Relaxed structures: GaAs/Zn0.6875Cd0.3125S on GaAs(110)

Each layer is strained to the substrate's lattice, and an alloy is one quasirandom cell.

A superlattice of the two layers (As32Cd10Ga32S32Zn22), relaxed in r2SCAN:
128
Lattice="7.9917 0 0 0 11.302 0 0 0 31.3111" pbc="T T T"
Ga 3.995 0.12 1.047
As 2.009 4.259 1.004
As 5.982 4.255 0.997
Ga 7.991 5.63 1.028
Ga 0.001 0.136 1.137
Ga 3.997 5.648 1.108
As 1.988 10.052 1.063
As 6.003 10.057 1.091
As 3.995 1.556 3.026
As -0.001 7.184 2.951
As 3.997 7.195 3.005
Ga 1.996 8.616 3.028
Ga 5.996 8.618 3.045
As 0.002 1.572 3.085
Ga 2.002 2.969 3.059
Ga 5.991 2.966 3.055
Ga 0.002 0.112 5.039
Ga 3.996 0.11 5.007
As 2.001 4.388 5.038
As 5.992 4.387 5.036
Ga 0.001 5.797 4.989
Ga 3.996 5.8 5.019
As 1.996 9.999 5.044
As 5.997 10.002 5.053
As 0.001 1.545 7.016
As 3.996 1.54 7
Ga 1.999 2.957 7.021
Ga 5.994 2.956 7.022
As 0.001 7.19 7.009
As 3.997 7.196 7.023
Ga 1.998 8.6 7.044
Ga 5.996 8.6 7.045
Ga 0.002 0.134 9.006
Ga 3.996 0.134 9.005
As 2 4.362 9.021
As 5.994 4.362 9.025
Ga 0.001 5.771 9.006
Ga 3.996 5.771 9.005
As 1.998 10.023 9.031
As 5.996 10.026 9.024
As 0.002 1.546 10.993
As 3.995 1.541 11.006
Ga 1.999 2.957 11.023
Ga 5.994 2.954 11.028
As 0 7.188 11.006
As 3.997 7.192 10.99
Ga 1.998 8.603 11.025
Ga 5.995 8.603 11.009
Ga 0 0.14 12.981
Ga 3.996 0.138 13.009
As 2 4.382 13.018
As 5.992 4.372 13.03
Ga 3.998 5.799 12.991
Ga 7.989 5.796 13.022
As 1.996 10.017 13.028
As 5.996 10.019 12.998
Ga 1.999 2.887 14.949
Ga 5.996 8.547 14.942
As 0.005 1.497 14.99
As 3.989 1.489 15.036
Ga 5.991 2.887 14.977
As 4 7.14 15.015
Ga 1.995 8.531 14.975
As 7.986 7.13 15.066
S 5.995 9.957 16.828
Zn 0.023 11.252 16.842
S 2.001 4.187 16.929
Zn 0.022 5.569 16.941
Zn 3.972 5.558 16.851
S 1.989 9.854 16.945
Zn 3.969 11.263 16.922
S 5.986 4.22 16.953
S 7.986 1.412 18.673
S 3.882 6.93 18.745
S 3.987 1.367 18.833
Zn 1.985 2.671 18.761
Zn 5.992 2.68 18.767
Zn 2.01 8.338 18.777
Cd 6.013 8.296 18.761
S 0.127 6.868 18.914
S 2.114 9.809 20.612
S 1.884 3.943 20.73
S 6.111 3.974 20.726
Zn 0.025 5.384 20.748
Cd 3.983 5.357 20.719
S 5.87 9.906 20.71
Cd 0.021 11.248 20.729
Zn 3.972 11.28 20.737
S 3.976 1.349 22.676
Zn 1.988 2.672 22.701
Zn 5.986 2.685 22.704
S 7.99 6.73 22.673
Cd 1.987 8.327 22.67
Cd 6.008 8.333 22.684
S 0 1.41 22.786
S 4 6.81 22.771
S 2.009 4.09 24.581
S 5.978 4.121 24.592
Zn 0.022 5.411 24.612
Zn 3.973 5.413 24.614
S 6.001 10.021 24.576
Zn 0.018 11.259 24.612
Zn 3.975 11.269 24.605
S 1.984 9.916 24.655
S 7.99 1.425 26.41
Zn 5.992 2.679 26.45
S 3.882 6.919 26.403
Zn 2.007 8.347 26.433
S 3.988 1.377 26.5
Zn 1.989 2.674 26.453
S 0.124 6.844 26.501
Cd 6.012 8.304 26.451
S 2.116 9.802 28.271
S 1.887 3.952 28.404
S 6.11 3.991 28.384
Zn 0.028 5.38 28.38
Cd 3.981 5.367 28.407
S 5.873 9.904 28.404
Cd 0.027 11.231 28.447
Zn 3.973 11.258 28.389
S 3.986 1.372 30.326
S 0.001 6.784 30.276
Zn 2.003 2.745 30.419
Zn 5.982 2.754 30.395
S 3.996 6.87 30.443
Cd 1.977 8.411 30.389
Cd 6.017 8.404 30.437
S -0.001 1.445 30.499
